Relaxed surfaces of AcRuSn2 (P21/m)

Miller indices refer to the conventional cell with roughly a = 4.7 Å, b = 4.6 Å, c = 10.1 Å, beta = 104.1°. A slab's termination, or an adsorbate's site, needn't be the most stable one. Unless it was free, the lattice is the bulk crystal's, which may come from another functional.

A (001) slab (4 Ac, 4 Ru and 8 Sn atoms), relaxed in RPBE with the first 8 atoms held:
16
Lattice="4.6992 0 0 0 9.4479 0 0 0 23.8601" pbc="T T F"
Sn 1.175 1.48 6.443
Sn 1.175 7.782 6.436
Sn 3.524 2.559 7.9
Sn 3.524 6.713 7.902
Ac 1.175 4.625 9.779
Ac 1.175 9.349 9.779
Sn 3.524 2.272 10.96
Sn 3.524 6.996 10.96
Ru 1.175 2.274 12.312
Ru 3.524 4.634 12.314
Ru 1.175 6.993 12.311
Ru 3.524 9.359 12.328
Sn 1.175 4.634 13.7
Sn 1.175 9.357 13.706
Ac 3.524 2.273 14.435
Ac 3.524 6.995 14.435

A (001) slab (4 Ac, 4 Ru and 8 Sn atoms), relaxed in RPBE with the first 10 atoms held:
16
Lattice="4.6992 0 0 0 9.4479 0 0 0 23.8601" pbc="T T F"
Ac 3.524 2.276 6.96
Ac 3.524 7.001 6.96
Sn 1.175 4.638 7.71
Sn 1.175 9.362 7.705
Ru 1.175 2.277 9.128
Ru 3.524 4.639 9.103
Ru 1.175 7.001 9.128
Ru 3.524 9.363 9.103
Sn 3.524 2.272 10.4
Sn 3.524 6.996 10.4
Ac 1.175 9.358 11.54
Ac 1.175 4.633 11.713
Sn 3.524 2.515 13.449
Sn 3.524 6.758 13.448
Sn 1.175 1.473 14.916
Sn 1.175 7.798 14.917

A (001) slab with H added as an adsorbate (8 Ac, 1 H, 8 Ru and 16 Sn atoms), relaxed in RPBE with the first 20 atoms held:
33
Lattice="9.3984 0 0 0 9.4479 0 0 0 23.8601" pbc="T T F"
Ac 3.524 2.276 6.96
Ac 8.224 2.276 6.96
Ac 3.524 7.001 6.96
Ac 8.224 7.001 6.96
Sn 1.175 4.638 7.71
Sn 5.874 4.638 7.71
Sn 1.175 9.362 7.705
Sn 5.874 9.362 7.705
Ru 1.175 2.277 9.128
Ru 5.874 2.277 9.128
Ru 3.524 4.639 9.103
Ru 8.224 4.639 9.103
Ru 1.175 7.001 9.128
Ru 5.874 7.001 9.128
Ru 3.524 9.363 9.103
Ru 8.224 9.363 9.103
Sn 3.524 2.272 10.4
Sn 8.224 2.272 10.4
Sn 3.524 6.996 10.4
Sn 8.224 6.996 10.4
Ac 1.222 9.333 11.609
Ac 5.826 9.333 11.609
Ac 1.18 4.615 11.699
Ac 5.868 4.615 11.699
H 3.524 0.383 12.666
Sn 8.224 2.442 13.441
Sn 3.524 6.667 13.446
Sn 3.524 2.141 13.52
Sn 8.224 6.686 13.451
Sn 1.158 7.698 14.928
Sn 5.891 7.698 14.928
Sn 1.055 1.375 15.052
Sn 5.994 1.375 15.052

A (001) slab with H added as an adsorbate (8 Ac, 1 H, 8 Ru and 16 Sn atoms), relaxed in RPBE with the first 16 atoms held:
33
Lattice="9.3984 0 0 0 9.4479 0 0 0 23.8601" pbc="T T F"
Sn 1.175 1.48 6.443
Sn 5.874 1.48 6.443
Sn 1.175 7.782 6.436
Sn 5.874 7.782 6.436
Sn 3.524 2.559 7.9
Sn 8.224 2.559 7.9
Sn 3.524 6.713 7.902
Sn 8.224 6.713 7.902
Ac 1.175 4.625 9.779
Ac 5.874 4.625 9.779
Ac 1.175 9.349 9.779
Ac 5.874 9.349 9.779
Sn 3.524 2.272 10.96
Sn 8.224 2.272 10.96
Sn 3.524 6.996 10.96
Sn 8.224 6.996 10.96
Ru 1.175 2.278 12.234
Ru 5.874 6.998 12.239
Ru 3.536 4.629 12.295
Ru 8.212 4.629 12.295
Ru 1.175 6.983 12.311
Ru 3.543 9.363 12.308
Ru 8.205 9.363 12.308
Ru 5.874 2.276 12.359
Sn 1.175 4.572 13.624
Sn 1.175 9.412 13.6
Sn 5.874 4.723 13.692
Sn 5.874 9.271 13.706
Ac 3.577 2.27 14.418
Ac 8.171 2.27 14.418
Ac 3.292 6.98 14.601
Ac 8.456 6.98 14.601
H 1.175 7.035 15.973

A (001) slab with H added as an adsorbate (8 Ac, 1 H, 8 Ru and 16 Sn atoms), relaxed in RPBE with the first 20 atoms held:
33
Lattice="9.3984 0 0 0 9.4479 0 0 0 23.8601" pbc="T T F"
Ac 3.524 2.276 6.96
Ac 8.224 2.276 6.96
Ac 3.524 7.001 6.96
Ac 8.224 7.001 6.96
Sn 1.175 4.638 7.71
Sn 5.874 4.638 7.71
Sn 1.175 9.362 7.705
Sn 5.874 9.362 7.705
Ru 1.175 2.277 9.128
Ru 5.874 2.277 9.128
Ru 3.524 4.639 9.103
Ru 8.224 4.639 9.103
Ru 1.175 7.001 9.128
Ru 5.874 7.001 9.128
Ru 3.524 9.363 9.103
Ru 8.224 9.363 9.103
Sn 3.524 2.272 10.4
Sn 8.224 2.272 10.4
Sn 3.524 6.996 10.4
Sn 8.224 6.996 10.4
Ac 1.175 9.336 11.527
Ac 5.874 9.348 11.54
Ac 5.874 4.636 11.656
Ac 1.175 4.671 11.69
Sn 3.546 6.808 13.419
Sn 8.202 6.808 13.419
Sn 3.585 2.613 13.461
Sn 8.163 2.613 13.461
Sn 1.175 1.291 14.601
Sn 5.874 1.423 14.888
Sn 1.175 7.636 14.984
Sn 5.874 7.771 14.973
H 1.175 1.929 16.225

A (001) slab with CO added as an adsorbate (8 Ac, 1 C, 1 O, 8 Ru and 16 Sn atoms), relaxed in RPBE with the first 16 atoms held:
34
Lattice="9.3984 0 0 0 9.4479 0 0 0 23.8601" pbc="T T F"
Sn 1.175 1.48 6.443
Sn 5.874 1.48 6.443
Sn 1.175 7.782 6.436
Sn 5.874 7.782 6.436
Sn 3.524 2.559 7.9
Sn 8.224 2.559 7.9
Sn 3.524 6.713 7.902
Sn 8.224 6.713 7.902
Ac 1.175 4.625 9.779
Ac 5.874 4.625 9.779
Ac 1.175 9.349 9.779
Ac 5.874 9.349 9.779
Sn 3.524 2.272 10.96
Sn 8.224 2.272 10.96
Sn 3.524 6.996 10.96
Sn 8.224 6.996 10.96
Ru 1.183 2.271 12.262
Ru 5.872 2.276 12.276
Ru 3.52 4.637 12.303
Ru 8.229 4.634 12.295
Ru 1.175 6.991 12.333
Ru 5.87 6.99 12.303
Ru 3.52 9.354 12.322
Ru 8.228 9.357 12.31
Sn 5.882 4.627 13.649
Sn 1.167 4.59 13.678
Sn 1.165 9.397 13.688
Sn 5.883 9.363 13.651
Ac 3.503 6.994 14.424
Ac 8.246 6.993 14.432
Ac 3.567 2.268 14.487
Ac 8.127 2.271 14.561
C 6.047 2.336 16.417
O 5.126 2.364 17.167

A (001) slab with CO added as an adsorbate (8 Ac, 1 C, 1 O, 8 Ru and 16 Sn atoms), relaxed in RPBE with the first 16 atoms held:
34
Lattice="9.3984 0 0 0 9.4479 0 0 0 23.8601" pbc="T T F"
Sn 1.175 1.48 6.443
Sn 5.874 1.48 6.443
Sn 1.175 7.782 6.436
Sn 5.874 7.782 6.436
Sn 3.524 2.559 7.9
Sn 8.224 2.559 7.9
Sn 3.524 6.713 7.902
Sn 8.224 6.713 7.902
Ac 1.175 4.625 9.779
Ac 5.874 4.625 9.779
Ac 1.175 9.349 9.779
Ac 5.874 9.349 9.779
Sn 3.524 2.272 10.96
Sn 8.224 2.272 10.96
Sn 3.524 6.996 10.96
Sn 8.224 6.996 10.96
Ru 1.172 2.279 12.307
Ru 5.877 2.279 12.307
Ru 3.524 4.625 12.257
Ru 8.224 4.632 12.329
Ru 1.174 6.984 12.295
Ru 5.875 6.984 12.295
Ru 3.525 9.361 12.293
Ru 8.224 9.363 12.307
Sn 1.214 4.642 13.683
Sn 5.835 4.642 13.683
Sn 1.18 9.345 13.652
Sn 5.869 9.344 13.652
Ac 8.223 2.294 14.42
Ac 8.224 6.968 14.435
Ac 3.525 2.237 14.486
Ac 3.524 7.076 14.556
C 3.524 9.185 16.368
O 3.525 0.669 17.105
